Relaxed surfaces of NbAlFe (Cmcm)

Miller indices refer to the conventional cell with roughly a = 5.0 Å, b = 8.6 Å, c = 8.2 Å. A slab's termination, or an adsorbate's site, needn't be the most stable one. Unless it was free, the lattice is the bulk crystal's, which may come from another functional.

A (132) slab (20 Al, 20 Fe and 20 Nb atoms), relaxed in r2SCAN:
60
Lattice="8.537 0 0 0.0815 9.6161 0 0 0 25.349" pbc="T T F"
Fe 5.967 9.169 7.579
Al 4.266 1.355 8.337
Al 5.16 3.914 8.272
Al 8.545 6.061 8.339
Al 3.635 8.452 8.317
Nb 1.402 0.844 8.366
Fe 0.661 3.608 8.352
Nb 2.819 5.706 8.409
Fe 7.988 8.559 8.47
Nb 7.146 1.628 8.83
Nb 5.73 6.629 8.841
Fe 2.85 3.155 9.322
Fe 1.539 7.847 9.472
Nb 7.163 4.351 10.248
Nb 5.796 9.23 10.271
Al 0.812 2.444 10.505
Fe 5.036 2.41 10.49
Fe 3.598 7.235 10.541
Al 4.315 4.786 10.571
Al 7.886 7.152 10.602
Al 0.109 9.606 10.639
Nb 2.844 0.455 10.753
Nb 1.48 5.233 10.8
Fe 7.117 1.78 11.608
Fe 5.739 6.574 11.61
Nb 2.839 3.081 12.435
Nb 1.484 7.906 12.413
Al 4.989 1.167 12.598
Fe 0.763 1.149 12.692
Al 8.537 3.521 12.675
Fe 7.773 5.893 12.658
Al 4.309 8.329 12.675
Al 3.548 5.875 12.752
Nb 5.698 3.961 12.914
Nb 7.134 8.752 12.936
Fe 2.797 0.469 13.739
Fe 1.42 5.262 13.742
Nb 7.057 1.808 14.55
Nb 5.693 6.587 14.597
Al 8.509 7.052 14.711
Al 0.732 9.506 14.748
Al 4.221 2.257 14.779
Al 7.725 4.598 14.844
Fe 5.02 9.423 14.808
Fe 3.501 4.632 14.859
Nb 1.374 2.691 15.102
Nb 2.822 7.428 15.079
Fe 7.079 8.812 15.877
Fe 5.687 3.887 16.028
Nb 2.807 0.413 16.508
Nb 1.391 5.415 16.519
Nb 5.717 1.336 16.941
Fe 0.63 8.099 16.88
Al 8.529 0.981 17.01
Fe 7.876 3.434 16.998
Al 4.27 5.688 17.012
Nb 7.134 6.199 16.984
Al 4.983 8.207 17.032
Al 3.377 3.128 17.077
Fe 2.651 7.488 17.769

A (113) slab (20 Al, 20 Fe and 20 Nb atoms, net moment 0.5 μB), relaxed in r2SCAN with the first 19 atoms held:
60
Lattice="4.9757 0 0 -2.2782 15.2203 0 0 0 26.1241" pbc="T T F"
Fe -1.072 13.373 11.023
Al 1.482 13.382 11.017
Nb 2.465 0.753 11.191
Fe -0.02 4.536 11.811
Al 2.558 8.04 12.005
Fe 0.16 11.543 12.199
Nb 4.928 0.106 12.819
Fe 1.212 2.706 12.987
Al 3.633 2.697 12.993
Nb 2.51 5.37 13.115
Nb 0.047 7.119 13.203
Al 0.14 13.855 13.159
Al -1.075 9.792 13.324
Fe 1.346 9.783 13.33
Nb 2.605 12.382 13.499
Fe 2.398 0.945 14.119
Al 0 4.449 14.313
Fe 2.578 7.953 14.506
Nb 0.093 11.736 15.126
Al 2.589 15.051 7.413
Fe 2.862 3.534 7.756
Al -1.179 9.908 8.236
Al 2.487 5.863 8.422
Nb 0.028 7.398 8.491
Fe 1.36 9.848 8.507
Al 1.289 1.766 8.578
Nb 2.665 12.633 8.637
Nb 0.145 14.37 8.708
Fe 3.737 1.613 8.787
Nb -0.018 4.393 9.018
Fe 2.58 8.12 9.49
Al 0.138 11.686 9.62
Fe -2.232 15.134 9.938
Nb 2.52 3.695 10.472
Al 1.254 6.282 10.703
Fe 3.786 6.303 10.651
Al 0.027 2.227 10.849
Nb 0.098 8.971 10.808
Nb 2.607 10.729 10.851
Al -1.199 14.326 15.251
Fe 1.353 14.337 15.271
Nb -0.045 1.743 15.469
Nb 2.459 3.521 15.504
Al 2.544 10.29 15.47
Al 1.31 6.207 15.618
Fe 3.753 6.186 15.66
Nb 0.064 8.802 15.847
Fe 2.544 12.629 16.511
Al 2.425 0.815 16.676
Fe -0.007 4.352 16.826
Nb 2.589 8.112 17.312
Fe -1.128 10.883 17.518
Nb 0.142 13.342 17.475
Nb 2.615 15.125 17.594
Fe 1.203 2.626 17.84
Nb 2.53 5.08 17.824
Al 1.351 10.772 17.769
Al 0.067 6.598 17.894
Al 3.739 2.579 18.086
Fe -0.189 8.947 18.483

A (221) slab (20 Al, 20 Fe and 20 Nb atoms), relaxed in r2SCAN with the first 20 atoms held:
60
Lattice="4.9757 0 0 -2.418 17.0027 0 0 0 24.6364" pbc="T T F"
Nb 0.093 16.866 10.578
Al 2.558 13.02 11.049
Nb 0.047 9.173 11.521
Al 1.343 2.182 11.862
Fe 3.764 2.18 11.873
Nb 2.51 4.833 11.866
Fe 2.578 10.671 11.913
Al 0 0 12.082
Fe -0.02 6.332 12.252
Nb 0.047 12.169 12.298
Fe -1.206 14.823 12.292
Al 1.215 14.82 12.302
Nb 2.51 7.829 12.643
Al 0 3.983 13.115
Nb 2.465 0.136 13.587
Fe -1.212 10.145 13.938
Al 1.343 10.148 13.928
Nb 2.51 12.799 13.932
Fe 0.02 1.634 13.978
Al 0 7.966 14.148
Al 3.844 3.266 7.631
Nb 2.601 10.279 7.588
Fe 0.149 11.8 7.723
Fe 1.254 3.21 7.946
Al 2.515 1.023 7.961
Nb -0.01 6.033 7.951
Fe 2.568 7.546 8.047
Al -1.205 15.763 8.059
Nb 2.583 13.159 8.276
Fe 1.283 15.806 8.334
Nb 0.095 8.966 8.607
Al 2.506 5.093 8.927
Nb 0.013 1.169 9.341
Fe 1.386 11.235 9.718
Al -1.036 11.229 9.835
Nb 0.058 13.861 9.795
Fe 2.601 2.711 9.854
Fe 3.787 6.867 10.136
Al 2.578 9.06 10.061
Nb 0.031 4.225 10.172
Fe 2.574 15.368 10.191
Al 1.248 6.879 10.263
Nb 2.489 3.154 14.342
Fe -0.042 14.286 14.299
Fe 1.197 5.784 14.423
Al 3.623 5.78 14.354
Nb 2.537 15.812 14.802
Al 0.024 11.915 15.209
Nb 2.502 8.092 15.558
Fe 1.273 1.205 15.863
Nb -0.033 3.777 15.963
Al 3.803 1.157 16.1
Fe -0.02 9.504 16.119
Nb 2.547 11.021 16.218
Fe 1.284 13.774 16.218
Al 0.017 15.962 16.184
Fe 2.431 5.405 16.471
Al -1.308 13.732 16.514
Nb 0.038 6.719 16.583
Al 2.375 3.078 17.167

A (130) slab (20 Al, 20 Fe and 20 Nb atoms), relaxed in r2SCAN:
60
Lattice="8.2291 0 0 0 8.537 0 0 0 27.1782" pbc="T T F"
Fe 6.172 1.01 7.42
Al 6.172 4.767 7.395
Fe 6.172 7.096 8.546
Al 0.049 8.522 8.494
Al 4.066 8.522 8.494
Nb 4.691 2.817 8.763
Nb 7.653 2.817 8.763
Nb 0.233 5.726 8.765
Nb 3.881 5.726 8.765
Fe 2.057 1.378 8.865
Al 2.057 3.679 9.548
Fe 2.057 7.729 9.759
Fe 6.172 5.039 9.872
Al 6.172 0.703 9.957
Fe 2.057 5.713 11.038
Nb 0.506 1.49 11.087
Nb 3.609 1.49 11.087
Fe 6.172 2.88 11.142
Al 0.012 4.297 11.128
Al 4.103 4.297 11.128
Nb 4.607 7.144 11.096
Nb 7.736 7.144 11.096
Al 2.057 7.839 12.223
Fe 2.057 3.557 12.306
Fe 6.172 0.822 12.38
Al 6.172 5.093 12.443
Fe 2.057 1.495 13.54
Al 0 0.081 13.589
Al 4.115 0.081 13.589
Nb 4.625 2.924 13.594
Nb 7.718 2.924 13.594
Nb 0.511 5.776 13.584
Nb 3.604 5.776 13.584
Fe 6.172 7.204 13.638
Al 2.057 3.607 14.734
Fe 2.057 7.878 14.798
Fe 6.172 5.142 14.872
Al 6.172 0.861 14.955
Fe 2.057 5.82 16.036
Nb 0.493 1.556 16.082
Nb 3.622 1.556 16.082
Fe 6.172 2.987 16.139
Al 4.126 4.402 16.05
Al 8.217 4.402 16.05
Nb 4.62 7.21 16.09
Nb 7.723 7.21 16.09
Al 2.057 7.997 17.221
Fe 2.057 3.66 17.305
Fe 6.172 0.97 17.419
Al 6.172 5.021 17.629
Fe 6.172 7.321 18.314
Nb 4.349 2.973 18.413
Nb 7.994 2.973 18.413
Nb 0.576 5.882 18.415
Nb 3.538 5.882 18.415
Fe 2.057 1.604 18.631
Al 4.163 0.177 18.684
Al 8.18 0.177 18.684
Al 2.057 3.932 19.782
Fe 2.057 7.689 19.758

A (113) slab (20 Al, 20 Fe and 20 Nb atoms, net moment 1.3 μB), relaxed in r2SCAN with the first 24 atoms held:
60
Lattice="4.9757 0 0 -2.2782 15.2203 0 0 0 25.6977" pbc="T T F"
Fe 0.119 11.716 10.998
Al 0 0 11.191
Fe 2.578 3.504 11.385
Nb 0.093 7.287 12.005
Al -1.203 9.878 12.18
Fe 1.352 9.887 12.174
Al 2.558 5.815 12.345
Nb 2.65 12.551 12.301
Nb 0.187 14.299 12.389
Fe 3.764 1.743 12.517
Al 1.343 1.752 12.511
Nb 0.047 4.343 12.685
Fe 2.537 8.126 13.305
Al 0.14 11.63 13.499
Fe -2.258 15.134 13.693
Nb 2.51 3.697 14.313
Al 1.215 6.287 14.487
Fe 3.77 6.296 14.481
Nb 0.093 8.96 14.609
Al 0 2.225 14.653
Nb 2.605 10.709 14.697
Fe -1.072 13.373 14.824
Al 1.482 13.382 14.818
Nb 2.465 0.753 14.993
Al 1.244 1.846 7.436
Al 2.622 12.887 7.647
Fe 3.778 1.789 7.695
Nb 0.166 14.528 7.696
Al 1.374 8.996 7.77
Nb 0.105 4.577 7.91
Nb 2.556 6.382 8.017
Fe -1.151 8.874 8.013
Nb 0.121 11.569 8.3
Fe 0.026 0.042 8.66
Al 2.563 3.649 8.806
Fe 0.149 7.068 8.983
Nb 2.632 10.843 9.685
Fe -1.042 13.484 9.843
Al 1.412 13.453 9.906
Nb 2.523 0.927 9.998
Nb 0.053 2.71 10.026
Al 0.157 9.372 10.055
Fe 1.344 5.336 10.225
Al 3.898 5.354 10.245
Nb 2.614 7.934 10.366
Fe -0.038 4.547 15.579
Al 2.576 8.05 15.761
Fe 0.155 11.468 16.035
Nb 0.029 0.061 16.484
Fe 1.259 2.846 16.732
Nb 2.553 5.349 16.823
Al 3.713 2.7 16.94
Nb 0.05 7.113 16.875
Nb 2.698 12.245 17.003
Al 0.215 13.77 17.07
Fe 1.349 9.679 17.151
Al -1.108 9.711 17.358
Fe 2.16 0.898 17.7
Al 0.145 4.716 18.096
Fe 2.487 7.538 18.201

A (114) slab (24 Al, 24 Fe and 24 Nb atoms), relaxed in r2SCAN:
72
Lattice="4.9757 0 0 0.2795 18.9516 0 0 0 26.5149" pbc="T T F"
Fe 0.283 3.736 7.653
Al 3.762 1.809 8.13
Nb 5.22 18.219 8.224
Fe 1.272 1.721 8.373
Al 5.046 5.995 8.522
Al 0.26 15.273 8.585
Nb 2.564 7.479 8.783
Al 1.36 10.001 8.823
Nb 2.527 4.404 8.889
Fe 3.899 9.9 9.081
Fe 2.828 18.81 9.225
Nb 0.244 12.69 9.569
Nb 2.791 14.366 9.823
Fe 0.148 8.08 9.857
Al 1.667 16.893 10.144
Fe 4.09 16.923 10.169
Nb 0.079 3.561 10.278
Al 2.701 11.608 10.388
Al 2.586 2.043 10.476
Nb 0.074 0.547 10.644
Fe 1.36 6.129 10.789
Al 3.801 6.104 10.829
Fe 0.299 14.982 11.12
Nb 2.646 8.767 11.259
Nb 0.176 10.51 11.52
Fe 2.54 4.226 11.701
Fe 1.472 13.08 11.987
Al 4.018 13.11 12.036
Nb 2.828 18.654 12.158
Al 0.143 7.701 12.34
Al 0.325 17.172 12.342
Nb 2.76 15.648 12.484
Al 1.241 2.25 12.658
Fe 3.788 2.282 12.651
Fe 2.699 11.142 12.917
Nb 0.1 4.891 13.103
Nb 2.597 6.643 13.412
Fe 4.974 0.393 13.599
Al 1.456 9.284 13.857
Fe 3.885 9.252 13.865
Nb 5.192 14.838 14.033
Al 2.554 3.833 14.175
Al 2.652 13.314 14.175
Nb 5.125 11.832 14.359
Fe 1.505 17.406 14.53
Al 3.934 17.376 14.48
Fe 0.158 7.308 14.813
Nb 2.521 1.024 14.996
Nb 0.051 2.768 15.257
Fe 2.678 15.504 15.397
Fe 1.338 5.405 15.726
Al 3.872 5.43 15.686
Nb 2.623 10.987 15.872
Al 5.087 9.491 16.039
Al 5.252 18.878 16.128
Nb 2.618 7.973 16.236
Fe 3.862 13.563 16.348
Al 1.31 13.593 16.373
Fe 2.549 3.455 16.659
Nb 5.162 16.12 16.693
Nb 2.734 17.796 16.948
Fe 5.123 11.676 17.29
Fe 3.774 1.635 17.435
Nb 0.17 7.129 17.625
Al 1.337 1.534 17.694
Nb 0.134 4.055 17.734
Al 2.717 15.213 17.932
Al 2.628 5.539 17.993
Fe 1.425 9.813 18.142
Nb 2.731 12.266 18.293
Al 3.91 9.724 18.384
Fe 2.41 7.798 18.862

A (111) slab (12 Al, 12 Fe and 12 Nb atoms, net moment 0.2 μB), relaxed in r2SCAN with the first 12 atoms held:
36
Lattice="4.9757 0 0 -2.418 9.2701 0 0 0 25.561" pbc="T T F"
Fe -1.206 7.099 11.179
Al 1.215 7.094 11.188
Al 0 0 11.46
Al 1.343 2.177 11.732
Fe 3.764 2.172 11.742
Nb 2.51 4.76 12.327
Fe -0.02 6.135 13.037
Nb 0.047 9.068 12.957
Al 0 3.653 13.354
Fe 0.02 1.17 13.672
Nb 2.51 7.507 13.752
Nb 2.465 2.545 14.382
Al -1.186 8.93 7.354
Fe 1.306 9.079 7.607
Al 2.425 1.955 7.688
Al 3.862 4.124 7.846
Fe 1.262 4.14 8.161
Nb 0.157 6.764 8.619
Nb -0.032 1.707 9.077
Fe 2.56 8.097 9.269
Al 2.601 5.649 9.538
Fe 2.587 3.145 9.9
Nb 2.486 0.207 9.982
Nb 0.042 4.51 10.543
Al 3.609 5.115 14.955
Fe 1.183 5.124 15.053
Al -0.037 7.319 15.197
Al 3.696 0.236 15.479
Fe 1.172 0.218 15.638
Nb -0.025 2.8 16.138
Nb 2.45 7.077 16.62
Fe 2.422 4.224 16.926
Al 2.483 1.733 17.28
Nb -0.016 5.584 17.344
Fe 0.019 8.364 17.485
Nb 0.05 0.385 17.833

A (112) slab (16 Al, 16 Fe and 16 Nb atoms, net moment 0.8 μB), relaxed in r2SCAN with the first 18 atoms held:
48
Lattice="4.9757 0 0 0.1398 11.8566 0 0 0 26.2352" pbc="T T F"
Al 1.215 1.097 11.007
Fe 3.77 1.105 11
Nb 2.65 10.379 11.34
Fe 0.16 6.547 11.468
Al 2.558 3.073 11.96
Al 0.14 9.001 11.96
Fe 5.095 11.455 12.452
Nb 2.605 7.623 12.58
Fe 1.346 5.04 12.921
Al 3.9 5.048 12.913
Nb 0.047 2.402 13.314
Nb 2.51 0.67 13.568
Fe 1.352 9.889 13.962
Al 3.773 9.881 13.969
Nb 0.093 7.306 14.302
Fe 2.578 3.474 14.43
Al 0 0 14.922
Al 2.558 5.928 14.922
Nb 4.971 8.615 7.727
Nb 2.642 6.847 7.846
Al 3.809 4.151 7.892
Fe 1.368 4.171 8.152
Fe 2.693 9.626 8.486
Nb 0.024 1.736 8.626
Al 2.531 0.21 8.886
Al 0.127 6.151 8.965
Fe 2.568 2.66 9.468
Nb 0.184 10.696 9.634
Al 1.48 8.119 9.997
Fe 3.9 8.123 9.967
Nb 2.608 5.495 10.305
Nb 0.095 3.741 10.614
Fe 2.504 8.397 15.411
Nb 0.059 4.549 15.56
Al 1.306 1.971 15.849
Fe 3.749 1.962 15.913
Nb 2.624 11.177 16.249
Nb 0.174 9.455 16.636
Fe 3.83 6.881 16.787
Al 1.28 6.76 17.04
Nb 2.585 4.144 17.126
Fe 4.978 0.428 17.4
Al 2.697 8.784 17.901
Al 0.075 2.849 17.995
Fe 4.651 5.258 18.239
Nb 2.523 1.343 18.253
Fe 1.395 10.777 18.638
Al 3.903 10.825 18.935

A (001) slab (8 Al, 8 Fe and 8 Nb atoms, net moment 0.1 μB), relaxed in r2SCAN with the first 8 atoms held:
24
Lattice="4.9053 0 0 -2.4526 4.3292 0 0 0 29.6908" pbc="T T F"
Nb 2.453 1.444 13.052
Al 0 0 13.562
Nb 0 2.885 14.072
Fe 1.25 0.685 15.619
Fe 3.655 0.685 15.619
Al 2.453 2.786 15.619
Nb 0 2.885 17.167
Al 0 0 17.676
Al 2.453 2.878 7.263
Fe 1.254 0.727 7.531
Fe 3.651 0.727 7.531
Nb 0 2.882 8.885
Al 2.453 4.266 9.494
Nb 2.453 1.445 9.941
Al 0 1.543 11.497
Fe -1.2 3.641 11.518
Fe 1.2 3.641 11.518
Nb 2.453 1.442 18.198
Al 0 1.548 19.711
Fe -1.222 3.673 19.774
Fe 1.222 3.673 19.774
Nb 2.453 1.555 21.177
Al 0 0.156 21.989
Nb 0 3.07 21.972

A (101) slab (20 Al, 20 Fe and 20 Nb atoms), relaxed in r2SCAN:
60
Lattice="8.6584 0 0 0 9.5802 0 0 0 25.3138" pbc="T T F"
Al 7.096 7.746 7.388
Al 4.425 4.784 8.349
Al 8.64 0.016 8.36
Nb 1.335 4.506 8.372
Nb 2.978 9.251 8.439
Fe 7.703 2.517 8.504
Fe 0.577 7.11 8.482
Fe 5.026 7.268 8.472
Fe 3.878 2.36 8.558
Nb 5.789 0.346 8.832
Nb 7.248 5.307 8.819
Al 1.522 1.833 9.393
Al 2.811 6.591 9.446
Nb 5.773 3.137 10.298
Nb 7.193 7.896 10.33
Fe 3.635 1.122 10.52
Fe 7.96 1.133 10.543
Fe 0.696 5.941 10.53
Fe 5.029 5.913 10.53
Al 8.654 3.526 10.609
Al 4.338 8.296 10.644
Nb 2.865 3.991 10.73
Nb 1.457 8.795 10.745
Al 5.876 0.525 11.644
Al 7.109 5.316 11.645
Nb 1.449 1.824 12.37
Nb 2.88 6.607 12.37
Fe 4.998 4.671 12.594
Fe 7.987 9.469 12.606
Al 4.33 2.278 12.657
Fe 0.672 4.668 12.708
Al 0 7.068 12.657
Fe 3.661 9.466 12.719
Nb 7.21 2.732 12.943
Nb 5.779 7.529 12.944
Al 2.783 4.031 13.669
Al 1.55 8.82 13.669
Nb 5.794 0.565 14.583
Nb 7.202 5.342 14.568
Al 0.005 1.03 14.705
Al 4.321 5.84 14.67
Fe 0.699 3.423 14.771
Fe 5.024 3.434 14.794
Fe 3.63 8.223 14.784
Fe 7.963 8.196 14.784
Nb 2.886 1.42 15.016
Nb 1.466 6.24 14.984
Al 7.137 2.723 15.92
Al 5.849 7.545 15.868
Nb 2.87 4.211 16.482
Nb 1.411 8.829 16.494
Fe 0.955 2.039 16.809
Fe 4.782 2.197 16.756
Fe 3.633 6.868 16.841
Fe 8.082 7.027 16.833
Nb 7.323 0.051 16.942
Nb 5.681 4.886 16.875
Al 0.019 4.54 16.953
Al 4.234 9.352 16.965
Al 1.563 6.39 17.926

A (041) slab (20 Al, 20 Fe and 20 Nb atoms, net moment 0.7 μB), relaxed in r2SCAN with the first 20 atoms held:
60
Lattice="4.9053 0 0 -2.4526 17.0181 0 0 0 24.7676" pbc="T T F"
Nb 2.453 3.854 10.618
Al 0 0 11.097
Nb 0 13.165 11.577
Nb 2.453 8.819 11.924
Fe 1.25 6.143 12.005
Fe 3.655 6.143 12.005
Al 0 3.979 12.144
Al 2.453 14.636 12.067
Al 0 10.341 12.222
Fe 1.25 1.815 12.283
Fe 3.655 1.815 12.283
Nb 0 16.158 12.364
Nb 2.453 11.812 12.712
Al 0 7.958 13.191
Nb 2.453 4.105 13.67
Nb 2.453 16.777 14.018
Fe -1.25 14.101 14.099
Fe 1.25 14.101 14.099
Al 0 5.576 14.16
Al 0 11.938 14.238
Nb 2.453 14.45 7.673
Al 0 15.852 7.694
Al 2.453 11.636 7.842
Al 2.453 5.028 7.861
Fe 1.157 7.271 7.895
Fe 3.748 7.271 7.895
Fe 1.256 2.811 8.142
Fe 3.649 2.811 8.142
Nb 0 10.052 8.079
Nb 0 0.231 8.312
Nb 0 13.019 8.589
Al 2.453 9.125 9.014
Nb 0 5.133 9.346
Nb 2.453 0.815 9.851
Fe -1.203 15.231 9.877
Fe 1.203 15.231 9.877
Al 2.453 6.633 9.959
Al 2.453 13.041 10.067
Al 0 2.367 10.167
Fe -1.207 10.907 10.17
Fe 1.207 10.907 10.17
Nb 0 8.177 10.257
Al 2.453 1.313 14.322
Nb 2.453 7.181 14.439
Fe -1.251 9.749 14.424
Fe 1.251 9.749 14.424
Nb 0 2.776 14.921
Al 0 15.857 15.273
Nb 2.453 11.983 15.688
Fe 1.264 5.053 16.146
Fe 3.641 5.053 16.146
Nb 0 7.658 16.07
Nb 2.453 14.95 16.209
Fe 1.156 0.673 16.396
Fe 3.75 0.673 16.396
Al 2.453 2.888 16.438
Al 0 13.373 16.432
Al 2.453 9.281 16.626
Nb 0 10.579 16.624
Al 2.453 6.834 17.323

A (100) slab (20 Al, 20 Fe and 20 Nb atoms), relaxed in r2SCAN:
60
Lattice="8.2291 0 0 0 8.6584 0 0 0 26.996" pbc="T T F"
Fe 2.057 0.367 7.544
Fe 6.172 8.291 7.544
Al 2.057 2.763 8.477
Al 6.172 5.895 8.476
Al 0 4.329 8.554
Al 4.115 4.329 8.554
Nb 4.587 1.42 8.731
Nb 7.756 1.42 8.731
Nb 0.473 7.238 8.731
Nb 3.642 7.238 8.731
Fe 6.172 3.567 9.711
Fe 2.057 5.092 9.71
Fe 2.057 0.694 9.835
Fe 6.172 7.964 9.835
Nb 0.508 2.865 11.01
Nb 3.607 2.865 11.01
Nb 4.623 5.793 11.01
Nb 7.721 5.793 11.01
Al 0 0 11.103
Al 4.115 0 11.103
Al 6.172 1.539 11.084
Al 2.057 7.119 11.084
Fe 6.172 3.682 12.186
Fe 2.057 4.975 12.186
Fe 2.057 0.684 12.316
Fe 6.172 7.974 12.317
Nb 4.629 1.457 13.498
Nb 7.715 1.457 13.498
Al 2.057 2.79 13.498
Al 0 4.329 13.498
Al 4.115 4.329 13.498
Al 6.172 5.868 13.498
Nb 0.514 7.201 13.498
Nb 3.601 7.201 13.498
Fe 2.057 0.684 14.679
Fe 6.172 7.974 14.679
Fe 6.172 3.682 14.809
Fe 2.057 4.975 14.81
Al 0 0 15.893
Al 4.115 0 15.893
Al 6.172 1.539 15.912
Al 2.057 7.119 15.911
Nb 0.508 2.865 15.986
Nb 3.607 2.865 15.986
Nb 4.623 5.793 15.986
Nb 7.721 5.793 15.986
Fe 2.057 0.694 17.161
Fe 6.172 7.964 17.161
Fe 6.172 3.567 17.284
Fe 2.057 5.092 17.285
Nb 4.587 1.42 18.265
Nb 7.756 1.42 18.265
Nb 0.473 7.238 18.265
Nb 3.642 7.238 18.265
Al 0 4.329 18.442
Al 4.115 4.329 18.442
Al 2.057 2.763 18.519
Al 6.172 5.895 18.52
Fe 2.057 0.367 19.452
Fe 6.172 8.291 19.452
